Relaxed structures from a DFT study of these cases:
- Ni in place of one Ru atom in the top plane of the Ru(0001) surface
- Ni in place of one Ru atom 2.1 Å below the Ru(0001) surface
- Ni in place of one Ru atom 4.2 Å below the Ru(0001) surface

They can include metastable forms, forms that only their symmetry keeps from distorting, and reference structures, such as a clean host or a free molecule. Many lattices were held, and may come from another functional. Learned potentials proposed many of the starting structures, and made any amorphous part.

A slab (1 Ni and 53 Ru atoms), relaxed in rev-vdW-DF2 with the first 18 atoms held:
54
Lattice="8.127 0 0 -4.0635 7.0382 0 0 0 24.2" pbc="T T F"
Ru 0 1.564 5.5
Ru 2.709 1.564 5.5
Ru 5.418 1.564 5.5
Ru -1.355 3.91 5.5
Ru 1.354 3.91 5.5
Ru 4.064 3.91 5.5
Ru -2.709 6.256 5.5
Ru 0 6.256 5.5
Ru 2.709 6.256 5.5
Ru 1.355 0.782 7.637
Ru 4.064 0.782 7.637
Ru 6.772 0.782 7.637
Ru 0 3.128 7.637
Ru 2.709 3.128 7.637
Ru 5.418 3.128 7.637
Ru -1.355 5.474 7.637
Ru 1.355 5.474 7.637
Ru 4.064 5.474 7.637
Ru 0.001 1.563 9.761
Ru 2.708 1.563 9.761
Ru 5.418 1.564 9.755
Ru -1.355 3.91 9.755
Ru 1.354 3.909 9.755
Ru 4.064 3.91 9.755
Ru -2.709 6.257 9.761
Ru 0 6.256 9.756
Ru 2.71 6.256 9.755
Ru 1.354 0.781 11.926
Ru 4.067 0.78 11.92
Ru 6.769 0.779 11.92
Ru 0 3.131 11.92
Ru 2.709 3.131 11.92
Ru 5.418 3.128 11.92
Ru -1.351 5.471 11.92
Ru 1.355 5.473 11.93
Ru 4.06 5.471 11.92
Ru 0 1.562 14.055
Ru 2.708 1.562 14.055
Ru 5.418 1.579 14.05
Ru -1.368 3.901 14.05
Ru 1.354 3.909 14.063
Ru 4.076 3.901 14.051
Ru -2.709 6.255 14.055
Ru 0.001 6.254 14.063
Ru 2.709 6.254 14.063
Ru 1.355 0.78 16.114
Ru 4.065 0.765 16.106
Ru 6.772 0.765 16.107
Ru 0.013 3.135 16.106
Ru 2.695 3.135 16.107
Ni 5.418 3.127 16.089
Ru -1.34 5.479 16.106
Ru 1.355 5.473 16.11
Ru 4.049 5.479 16.107

A slab (1 Ni and 53 Ru atoms), relaxed in rev-vdW-DF2 with the first 18 atoms held:
54
Lattice="8.127 0 0 -4.0635 7.0382 0 0 0 24.2" pbc="T T F"
Ru 0 1.564 5.5
Ru 2.709 1.564 5.5
Ru 5.418 1.564 5.5
Ru -1.355 3.91 5.5
Ru 1.354 3.91 5.5
Ru 4.064 3.91 5.5
Ru -2.709 6.256 5.5
Ru 0 6.256 5.5
Ru 2.709 6.256 5.5
Ru 1.355 0.782 7.637
Ru 4.064 0.782 7.637
Ru 6.772 0.782 7.637
Ru 0 3.128 7.637
Ru 2.709 3.128 7.637
Ru 5.418 3.128 7.637
Ru -1.355 5.474 7.637
Ru 1.355 5.474 7.637
Ru 4.064 5.474 7.637
Ru 0.002 1.562 9.754
Ru 2.707 1.562 9.754
Ru 5.418 1.564 9.768
Ru -1.355 3.912 9.754
Ru 1.354 3.91 9.757
Ru 4.064 3.912 9.755
Ru -2.709 6.256 9.754
Ru -0.002 6.255 9.754
Ru 2.711 6.255 9.754
Ru 1.354 0.778 11.918
Ru 4.073 0.788 11.912
Ru 6.763 0.788 11.912
Ru 0.001 3.129 11.918
Ru 2.707 3.129 11.918
Ru 5.417 3.117 11.912
Ru -1.359 5.477 11.918
Ru 1.354 5.472 11.918
Ru 4.067 5.477 11.918
Ni 5.418 1.565 14.032
Ru 0.008 1.565 14.051
Ru 2.7 1.565 14.051
Ru -1.35 3.918 14.051
Ru 1.354 3.911 14.056
Ru 4.058 3.918 14.051
Ru -0.004 6.249 14.051
Ru 2.713 6.25 14.05
Ru -2.71 6.257 14.059
Ru 1.354 0.782 16.12
Ru 4.07 0.787 16.084
Ru 6.764 0.787 16.084
Ru 0.007 3.133 16.102
Ru 2.701 3.133 16.102
Ru 5.418 3.121 16.084
Ru -1.356 5.475 16.12
Ru 1.354 5.466 16.102
Ru 4.064 5.476 16.12

A slab (1 Ni and 53 Ru atoms), relaxed in rev-vdW-DF2 with the first 18 atoms held:
54
Lattice="8.127 0 0 -4.0635 7.0382 0 0 0 24.2" pbc="T T F"
Ru 0 1.564 5.5
Ru 2.709 1.564 5.5
Ru 5.418 1.564 5.5
Ru -1.355 3.91 5.5
Ru 1.354 3.91 5.5
Ru 4.064 3.91 5.5
Ru -2.709 6.256 5.5
Ru 0 6.256 5.5
Ru 2.709 6.256 5.5
Ru 1.355 0.782 7.637
Ru 4.064 0.782 7.637
Ru 6.772 0.782 7.637
Ru 0 3.128 7.637
Ru 2.709 3.128 7.637
Ru 5.418 3.128 7.637
Ru -1.355 5.474 7.637
Ru 1.355 5.474 7.637
Ru 4.064 5.474 7.637
Ru 0.001 1.564 9.749
Ru 5.417 1.564 9.749
Ru 2.709 6.255 9.749
Ru 2.709 1.576 9.756
Ru -1.354 3.913 9.75
Ru 1.366 3.903 9.756
Ru 4.053 3.903 9.756
Ru -2.706 6.254 9.75
Ru -0.003 6.254 9.75
Ru 1.346 0.771 11.913
Ru 4.072 0.771 11.913
Ru 6.773 0.781 11.914
Ru -0.013 3.125 11.913
Ni 2.709 3.127 11.896
Ru 5.432 3.125 11.912
Ru -1.354 5.474 11.914
Ru 1.349 5.486 11.913
Ru 4.069 5.486 11.913
Ru -0.001 1.563 14.045
Ru 2.709 1.581 14.039
Ru 5.419 1.563 14.045
Ru -1.354 3.912 14.046
Ru 1.37 3.9 14.039
Ru 4.048 3.9 14.038
Ru -2.706 6.253 14.046
Ru -0.002 6.254 14.046
Ru 2.709 6.256 14.045
Ru 1.362 0.783 16.096
Ru 4.056 0.783 16.096
Ru 6.773 0.781 16.1
Ru 0.006 3.132 16.096
Ru 2.71 3.127 16.098
Ru 5.412 3.132 16.095
Ru -1.354 5.473 16.098
Ru 1.353 5.465 16.096
Ru 4.066 5.465 16.095
